Relaxed crystal structures

EuRu2C2 (Fddd), relaxed in r2SCAN:
{"group": "Fddd", "origin": 2, "cell": {"a": 6.204, "b": 9.052, "c": 9.824}, "sites": [["Eu", "8a", 0.125, 0.125, 0.125], ["Ru", "16g", 0.125, 0.125, 0.4897], ["C", "16f", 0.125, 0.4446, 0.125]]}

U2RuC2 (I4/mmm), relaxed in r2SCAN:
{"group": "I4/mmm", "cell": {"a": 3.427, "c": 12.683}, "sites": [["Ru", "2a", 0, 0, 0], ["U", "4e", 0, 0, 0.3551], ["C", "4e", 0, 0, 0.1717]]}

SrRu2C2 (Fddd), relaxed in r2SCAN:
{"group": "Fddd", "origin": 2, "cell": {"a": 6.153, "b": 9.134, "c": 10.001}, "sites": [["Sr", "8a", 0.125, 0.125, 0.125], ["Ru", "16g", 0.125, 0.125, 0.4912], ["C", "16f", 0.125, 0.4488, 0.125]]}

AcRu2C2 (Fddd), relaxed in r2SCAN:
{"group": "Fddd", "origin": 2, "cell": {"a": 6.306, "b": 9.295, "c": 10.038}, "sites": [["Ac", "8a", 0.125, 0.125, 0.125], ["Ru", "16g", 0.125, 0.125, 0.4916], ["C", "16f", 0.125, 0.448, 0.125]]}

Cr2RuC2 (Cmcm), relaxed in r2SCAN:
{"group": "Cmcm", "cell": {"a": 2.775, "b": 9.647, "c": 7.364}, "sites": [["Ru", "4c", 0, 0.375, 0.25], ["Cr", "8f", 0, 0.1331, 0.068], ["C", "4c", 0, 0.7217, 0.25], ["C", "4b", 0, 0.5, 0]]}

CmRu2C2 (Fddd), relaxed in r2SCAN:
{"group": "Fddd", "origin": 2, "cell": {"a": 6.343, "b": 9.01, "c": 9.554}, "sites": [["Cm", "8a", 0.125, 0.125, 0.125], ["Ru", "16g", 0.125, 0.125, 0.4874], ["C", "16f", 0.125, 0.4378, 0.125]]}

AcTc2C2 (Fddd), relaxed in r2SCAN:
{"group": "Fddd", "origin": 2, "cell": {"a": 6.639, "b": 9.168, "c": 9.88}, "sites": [["Ac", "8a", 0.125, 0.125, 0.125], ["Tc", "16g", 0.125, 0.125, 0.4876], ["C", "16f", 0.125, 0.4454, 0.125]]}

LaOs2C2 (Fddd), relaxed in r2SCAN:
{"group": "Fddd", "origin": 2, "cell": {"a": 6.312, "b": 9.272, "c": 9.846}, "sites": [["La", "8a", 0.125, 0.125, 0.125], ["Os", "16g", 0.125, 0.125, 0.4892], ["C", "16f", 0.125, 0.445, 0.125]]}

CeRu2C2 (Fddd), relaxed in r2SCAN:
{"group": "Fddd", "origin": 2, "cell": {"a": 6.336, "b": 9.056, "c": 9.637}, "sites": [["Ce", "8a", 0.125, 0.125, 0.125], ["Ru", "16g", 0.125, 0.125, 0.488], ["C", "16f", 0.125, 0.4402, 0.125]]}
